Relaxed structures: P4/nmm SnO(001) on Fm-3m PbS(100)

5 cells of SnO(001) on 4 of PbS(100), with [2-10] along [011]; the film is strained by −1.0% and −1.0% in the plane and +0.9% along its normal. The learned potential PET-MAD placed the film on the substrate, for up to three pairs of terminations. DFT then relaxed up to 6 Å on each side of the interface, with the rest of the substrate held and the rest of the film rigid, and the same atoms of each slab alone.

The strained slab of P4/nmm SnO(001) alone (50 O and 50 Sn atoms), relaxed in r2SCAN+rVV10:
100
Lattice="8.4066 0 0 0 8.4066 0 0 0 35.84" pbc="T T F"
Sn 1.685 0.697 7.054
Sn 5.047 2.379 7.054
Sn 0.004 4.06 7.054
Sn 3.366 5.742 7.053
Sn 6.728 7.423 7.054
O 5.888 0.697 8.224
O 3.366 1.538 8.223
O 0.844 2.379 8.224
O 6.729 3.22 8.223
O 4.206 4.061 8.223
O 1.685 4.901 8.223
O 7.569 5.742 8.224
O 5.046 6.582 8.223
O 2.525 7.422 8.224
O 0.003 8.263 8.223
Sn 7.569 1.538 9.388
Sn 2.525 3.22 9.388
Sn 5.887 4.901 9.387
Sn 0.844 6.582 9.388
Sn 4.206 8.264 9.388
Sn 1.685 0.695 11.943
Sn 5.047 2.376 11.943
Sn 0.003 4.057 11.943
Sn 3.366 5.739 11.943
Sn 6.729 7.42 11.943
O 5.888 0.695 13.107
O 3.366 1.534 13.107
O 0.844 2.376 13.107
O 6.728 3.216 13.107
O 4.207 4.057 13.107
O 1.684 4.897 13.107
O 7.569 5.739 13.107
O 5.047 6.578 13.107
O 2.525 7.42 13.107
O 0.003 8.26 13.107
Sn 7.57 1.535 14.271
Sn 2.526 3.216 14.271
Sn 5.889 4.897 14.271
Sn 0.845 6.579 14.271
Sn 4.208 8.26 14.271
Sn 1.685 0.695 16.759
Sn 5.047 2.376 16.759
Sn 0.003 4.057 16.759
Sn 3.366 5.739 16.759
Sn 6.729 7.42 16.759
O 5.888 0.695 17.924
O 3.366 1.534 17.923
O 0.844 2.376 17.924
O 6.728 3.216 17.923
O 4.207 4.057 17.924
O 1.684 4.897 17.923
O 7.569 5.739 17.924
O 5.047 6.578 17.923
O 2.525 7.42 17.924
O 0.003 8.26 17.923
Sn 7.57 1.535 19.087
Sn 2.526 3.216 19.087
Sn 5.889 4.897 19.087
Sn 0.845 6.579 19.087
Sn 4.208 8.26 19.087
Sn 1.685 0.695 21.575
Sn 5.047 2.376 21.575
Sn 0.003 4.057 21.575
Sn 3.366 5.739 21.575
Sn 6.729 7.42 21.575
O 5.888 0.695 22.74
O 3.366 1.534 22.739
O 0.844 2.376 22.74
O 6.728 3.216 22.739
O 4.207 4.057 22.74
O 1.684 4.897 22.739
O 7.569 5.739 22.74
O 5.047 6.578 22.739
O 2.525 7.42 22.74
O 0.003 8.26 22.739
Sn 7.57 1.535 23.904
Sn 2.526 3.216 23.904
Sn 5.889 4.897 23.904
Sn 0.845 6.579 23.904
Sn 4.208 8.26 23.904
Sn 1.686 0.701 26.486
Sn 5.049 2.382 26.486
Sn 0.005 4.063 26.486
Sn 3.367 5.745 26.486
Sn 6.73 7.426 26.486
O 3.366 1.541 27.648
O 6.729 3.223 27.648
O 1.685 4.904 27.648
O 5.048 6.585 27.648
O 0.004 8.267 27.648
O 5.889 0.701 27.655
O 0.846 2.382 27.655
O 4.208 4.063 27.655
O 7.571 5.745 27.655
O 2.527 7.426 27.655
Sn 7.572 1.541 28.828
Sn 2.527 3.223 28.828
Sn 5.89 4.904 28.828
Sn 0.846 6.585 28.828
Sn 4.209 8.267 28.828
